Relaxed surfaces of MgRhCrS4 (Imma)

Miller indices refer to the conventional cell with roughly a = 7.1 Å, b = 7.2 Å, c = 10.1 Å. A slab's termination, or an adsorbate's site, needn't be the most stable one. Unless it was free, the lattice is the bulk crystal's, which may come from another functional.

A (110) slab (12 Cr, 12 Mg, 12 Rh and 48 S atoms), relaxed in r2SCAN:
84
Lattice="10.1104 0 0 0 10.1529 0 0 0 29.5671" pbc="T T F"
S 2.233 0.181 8.332
S 10.04 2.338 8.319
S 7.37 5.016 8.257
Mg 7.291 2.2 8.359
S 5.232 7.328 8.383
S 4.844 2.61 8.549
S 7.629 9.908 8.507
Cr 2.389 2.506 8.65
S 2.603 4.902 8.593
Rh 4.988 5 8.592
Cr 7.566 7.459 8.636
S 9.977 7.714 8.628
Rh 10.024 10.093 8.603
Mg 3.714 8.838 9.529
Mg 8.994 4.01 9.734
S 4.908 4.829 10.823
S 9.923 9.934 10.835
S 2.655 2.661 10.939
S 7.743 7.696 10.919
Cr 7.526 10.085 10.941
S 7.439 2.373 10.971
Rh 5.018 2.487 10.978
Cr 2.53 5.071 10.977
Rh 10.103 7.606 11.042
S 5.123 0.084 11.113
S 2.398 7.484 11.121
S 0.171 5.256 11.229
Mg 1.282 1.167 12.24
Mg 6.327 6.256 12.239
S 7.443 0.056 13.34
S 5.193 2.299 13.351
S 2.412 5.149 13.412
S 0.143 7.395 13.439
Cr 7.601 2.457 13.483
Cr 2.539 7.546 13.519
Rh 5.052 10.07 13.499
S 7.738 4.851 13.633
Rh 0.021 5.004 13.557
S 4.936 7.688 13.636
S 10.008 2.602 13.668
S 2.668 9.949 13.693
Mg 3.742 3.672 14.778
Mg 8.798 8.8 14.792
S 7.723 2.522 15.877
S 9.991 4.784 15.934
S 2.683 7.621 15.937
S 4.953 9.87 15.902
Rh 5.076 7.468 16.013
Rh 10.107 2.401 16.071
Cr 7.594 4.925 16.051
S 5.198 5.076 16.131
Cr 2.546 10.015 16.087
S 0.138 0.02 16.219
S 2.388 2.263 16.23
S 7.467 7.323 16.158
Mg 6.337 1.152 17.329
Mg 1.272 6.216 17.331
S 5.226 7.215 18.341
S 7.454 4.988 18.449
S 0.068 2.234 18.457
Rh 5.047 4.866 18.528
Cr 2.471 2.387 18.629
Cr 7.585 7.401 18.593
S 7.71 9.811 18.631
Rh 10.073 9.985 18.592
S 2.384 10.098 18.599
S 4.868 2.538 18.735
S 2.687 4.776 18.651
S 9.962 7.643 18.747
Mg 3.939 8.461 19.837
Mg 8.769 3.634 20.041
S 4.922 4.758 20.942
Cr 2.511 5.012 20.934
Cr 7.445 9.965 20.92
Rh 4.969 2.378 20.967
Rh 10.043 7.472 20.978
S 7.658 7.57 20.977
S 9.899 9.861 21.021
S 2.574 2.564 21.063
Mg 2.236 0.119 21.211
S 7.289 2.138 21.238
S 0.176 5.144 21.188
S 2.315 7.456 21.314
S 4.985 10.134 21.251

A (110) slab (12 Cr, 12 Mg, 12 Rh and 48 S atoms), relaxed in r2SCAN with the first 28 atoms held:
84
Lattice="10.1104 0 0 0 10.1529 0 0 0 28.4519" pbc="T T F"
S 4.936 4.882 12.246
S 9.991 9.959 12.246
S 2.666 2.63 12.267
S 7.721 7.706 12.267
Rh 5.055 2.495 12.399
Cr 2.528 5.033 12.399
Rh 0 7.572 12.399
Cr 7.583 10.11 12.399
S 7.444 2.361 12.532
S 2.389 7.437 12.532
S 5.175 0.108 12.553
S 0.119 5.185 12.553
Mg 1.299 1.205 13.668
Mg 6.354 6.281 13.668
S 7.444 0.049 14.805
S 5.175 2.301 14.784
S 2.389 5.125 14.805
S 0.119 7.377 14.784
Cr 7.583 2.452 14.937
Rh 0 4.99 14.937
Cr 2.528 7.529 14.937
Rh 5.055 10.067 14.937
S 9.991 2.603 15.091
S 7.721 4.856 15.07
S 4.936 7.68 15.091
S 2.666 9.932 15.07
Mg 3.756 3.7 16.206
Mg 8.812 8.776 16.206
S 7.78 2.798 7.163
S 2.725 7.875 7.164
S 9.916 4.95 7.29
S 4.861 10.026 7.29
S 0.116 0.204 7.495
S 2.389 2.434 7.455
Rh 0.009 2.608 7.526
S 5.172 5.281 7.495
S 7.444 7.511 7.455
Rh 5.065 7.685 7.526
Cr 2.535 0.043 7.574
Cr 7.59 5.12 7.574
Mg 6.385 1.325 8.448
Mg 1.329 6.401 8.448
S 0.144 2.359 9.737
S 5.2 7.435 9.737
S 2.358 0.164 9.837
Cr 2.55 2.561 9.819
S 7.413 5.24 9.836
Cr 7.606 7.637 9.819
Rh 0.007 0.017 9.88
Rh 5.062 5.094 9.88
S 4.956 2.691 10.017
S 2.656 4.971 9.991
S 10.011 7.768 10.017
S 7.711 10.048 9.991
Mg 8.828 3.783 11.113
Mg 3.772 8.86 11.113
S 9.961 4.763 17.283
S 4.906 9.839 17.283
S 2.388 2.28 17.527
Rh 0.021 2.402 17.471
S 7.704 2.519 17.485
Cr 7.588 4.971 17.485
S 7.444 7.356 17.527
Rh 5.076 7.478 17.471
S 2.649 7.595 17.485
Cr 2.533 10.047 17.485
S 0.161 0.063 17.629
S 5.216 5.139 17.629
Mg 6.214 0.921 18.784
Mg 1.159 5.997 18.784
S 2.54 0.086 19.947
S 0.227 2.325 19.91
Cr 2.734 2.558 19.917
Rh 5.203 5.02 19.896
S 7.596 5.162 19.947
S 5.282 7.402 19.91
Cr 7.79 7.634 19.917
Rh 0.148 10.097 19.896
Mg 7.924 2.751 20.104
Mg 2.869 7.827 20.104
S 5.195 2.649 20.232
S 0.14 7.726 20.232
S 2.854 4.989 20.252
S 7.909 10.066 20.253

A (001) slab (8 Cr, 8 Mg, 8 Rh and 32 S atoms, net moment 0.1 μB), relaxed in r2SCAN with the first 28 atoms held:
56
Lattice="7.1181 0 0 0 7.2398 0 0 0 33.3814" pbc="T T F"
Mg 0 5.43 12.225
S 3.559 0.189 13.315
S 3.559 3.431 13.315
Cr 1.78 1.81 13.454
Cr 5.339 1.81 13.454
S 0 0.189 13.592
S 0 3.431 13.592
Mg 3.559 5.43 14.683
S 1.564 1.81 15.862
S 5.554 1.81 15.862
Rh 0 0 15.982
Rh 0 3.62 15.982
S 1.564 5.43 16.101
S 5.554 5.43 16.101
Mg 3.559 1.81 17.28
S 0 3.809 18.371
S 0 7.051 18.371
Cr 1.78 5.43 18.509
Cr 5.339 5.43 18.509
S 3.559 3.809 18.648
S 3.559 7.051 18.648
Mg 0 1.81 19.738
S 1.995 5.43 20.917
S 5.123 5.43 20.917
Rh 3.559 0 21.037
Rh 3.559 3.62 21.037
S 1.995 1.81 21.156
S 5.123 1.81 21.156
S 0 3.848 8.198
S 0 7.012 8.198
S 3.559 3.96 8.372
S 3.559 6.899 8.372
Cr 1.686 5.43 8.569
Cr 5.432 5.43 8.569
Mg 3.559 1.81 9.029
Mg 0 1.81 9.469
Rh 3.559 3.694 10.94
S 2.001 5.43 10.884
S 5.117 5.43 10.884
Rh 3.559 7.165 10.94
S 1.951 1.81 10.983
S 5.168 1.81 10.983
Mg 0 5.43 22.361
S 3.559 0.169 23.417
S 3.559 3.451 23.417
S 0 0.234 23.635
Cr 1.802 1.81 23.578
Cr 5.317 1.81 23.578
S 0 3.386 23.635
Mg 3.559 5.43 24.91
Rh 0 0.008 25.876
S 1.555 1.81 25.944
S 5.563 1.81 25.944
Rh 0 3.612 25.876
S 1.473 5.43 26.109
S 5.645 5.43 26.109

A (211) slab (16 Cr, 16 Mg, 16 Rh and 64 S atoms), relaxed in r2SCAN with the first 44 atoms held:
112
Lattice="12.4352 0 0 -4.0053 13.7572 0 0 0 26.4951" pbc="T T F"
Rh 4.11 3.006 11.098
Cr 3.109 6.445 11.098
Cr 9.326 6.445 11.098
Rh 2.107 9.884 11.098
Cr 1.106 13.324 11.098
Cr 7.324 13.324 11.098
Mg 8.218 2.394 11.468
Mg 6.215 9.272 11.468
S 5.067 5.134 11.639
S 3.064 12.012 11.639
S 5.943 1.684 11.897
S 3.94 8.563 11.897
S -0.05 1.546 11.981
S -1.151 5.357 12.008
S -2.052 8.425 11.981
S -3.154 12.235 12.008
Rh 2.003 0.487 12.621
Rh 0 7.366 12.621
S 3.154 2.496 13.234
S 1.151 9.375 13.234
S 8.495 6.169 13.345
S 2.052 6.307 13.261
S 6.493 13.048 13.345
S 0.05 13.186 13.261
S 9.371 2.719 13.603
S 7.368 9.598 13.603
Mg 6.22 5.459 13.774
Mg 4.217 12.338 13.774
Cr 5.111 1.408 14.144
Cr 11.329 1.408 14.144
Rh 10.328 4.847 14.144
Cr 3.109 8.287 14.144
Cr 9.326 8.287 14.144
Rh 8.325 11.726 14.144
Mg 2 4.235 14.514
Mg -0.002 11.114 14.514
S 0.852 0.097 14.685
S -1.151 6.975 14.685
S -0.275 3.526 14.943
S -2.278 10.404 14.943
S 6.168 3.388 15.026
S 4.165 10.266 15.026
S 7.069 0.32 15.054
S 5.067 7.198 15.054
S 2.519 2.759 6.922
S 0.517 9.638 6.923
S 8.69 2.437 7.177
S 6.688 9.316 7.177
S 7.457 5.792 7.494
S 5.454 12.671 7.494
Mg 6.588 1.765 7.952
Mg 4.586 8.643 7.952
Rh 10.344 1.03 8.143
Rh 8.341 7.909 8.143
Cr 3.289 4.318 8.231
Cr 9.344 4.471 8.185
Cr 1.286 11.196 8.231
Cr 7.341 11.35 8.185
S 11.418 3.127 8.556
S 9.415 10.006 8.556
Mg 1.421 1.614 8.684
Mg -0.581 8.492 8.684
S 10.244 6.636 8.833
S 8.241 13.514 8.833
S 4.164 6.491 8.863
S 2.162 13.369 8.863
S 5.233 3.45 9.031
S 3.23 10.328 9.031
Rh 6.275 5.489 9.587
Rh 4.272 12.367 9.587
S 9.378 0.622 10.14
S 7.375 7.5 10.14
S 8.289 4.466 10.245
S 6.287 11.344 10.245
S 2.246 4.274 10.297
S 0.243 11.152 10.297
S 3.104 0.906 10.507
S 1.101 7.785 10.507
Mg -0.136 3.634 10.727
Mg -2.138 10.513 10.727
Rh 8.185 2.323 15.68
Rh 6.182 9.201 15.68
S 9.31 4.336 16.265
S 7.308 11.215 16.265
S 4.234 1.147 16.366
S 10.284 1.326 16.36
S 2.231 8.026 16.366
S 8.282 8.205 16.36
S 3.228 4.482 16.567
S 1.225 11.36 16.567
Mg 1.888 0.516 17.002
Mg -0.114 7.395 17.002
Cr 5.21 3.245 17.118
Cr 11.385 3.387 17.109
Cr 3.208 10.124 17.118
Cr 9.382 10.266 17.109
Rh 4.052 6.666 17.201
Rh 2.05 13.545 17.201
Mg 7.856 6.011 17.252
Mg 5.853 12.889 17.252
S 7.061 1.905 17.778
S 5.059 8.783 17.778
S 0.763 2.446 18.119
Rh 1.46 4.704 18.097
S 5.812 5.278 18.124
S -1.24 9.325 18.119
Rh -0.543 11.583 18.097
S 3.809 12.156 18.124
S -0.726 5.363 18.29
S -2.729 12.242 18.29
S 2.793 6.129 19.032
S 0.79 13.008 19.032

A (101) slab (8 Cr, 8 Mg, 8 Rh and 32 S atoms), relaxed in r2SCAN:
56
Lattice="7.2398 0 0 0 12.3648 0 0 0 25.9806" pbc="T T F"
Cr 5.43 5.46 7.638
S 3.772 4.288 8.584
S 7.087 4.288 8.584
S 0.277 10.515 8.576
S 3.343 10.515 8.576
S 1.81 0.915 8.696
S 5.43 1.037 8.757
S 1.81 7.249 8.786
S 5.43 7.331 8.876
Mg 5.43 9.813 9.281
Mg 1.81 3.143 9.458
Rh 0.028 0.05 9.98
Rh 3.592 0.05 9.98
Cr 5.43 3.079 9.981
Rh 0.009 6.262 10.028
Rh 3.611 6.262 10.028
Cr 1.81 9.343 9.961
S 5.43 5.193 11.189
S 1.81 11.404 11.191
S 1.81 5.337 11.316
S 3.774 2.035 11.399
S 7.085 2.035 11.399
S 5.43 11.509 11.386
S 0.199 8.159 11.463
S 3.421 8.159 11.463
Mg 5.43 9.222 12.422
Mg 1.81 3.077 12.455
Cr 5.43 1.046 12.974
Cr 1.81 7.223 13.008
Mg 5.43 5.192 13.529
Mg 1.81 11.412 13.56
S 3.819 0.109 14.52
S 7.04 0.109 14.52
S 0.155 6.234 14.584
S 3.465 6.234 14.584
S 1.81 9.125 14.596
S 5.43 2.932 14.667
S 1.81 3.075 14.794
S 5.43 9.229 14.791
Rh 3.629 2.006 15.955
Rh 7.231 2.006 15.955
Cr 1.81 5.19 16.001
Rh 3.648 8.219 16.002
Rh 7.212 8.219 16.002
Cr 5.43 11.29 16.021
Mg 5.43 5.124 16.526
Mg 1.81 10.817 16.699
S 1.81 0.936 17.106
S 5.43 1.019 17.196
S 1.81 7.232 17.225
S 5.43 7.354 17.286
S 0.153 3.981 17.399
S 3.467 3.981 17.399
S 3.897 10.119 17.407
S 6.962 10.119 17.407
Cr 1.81 2.807 18.343
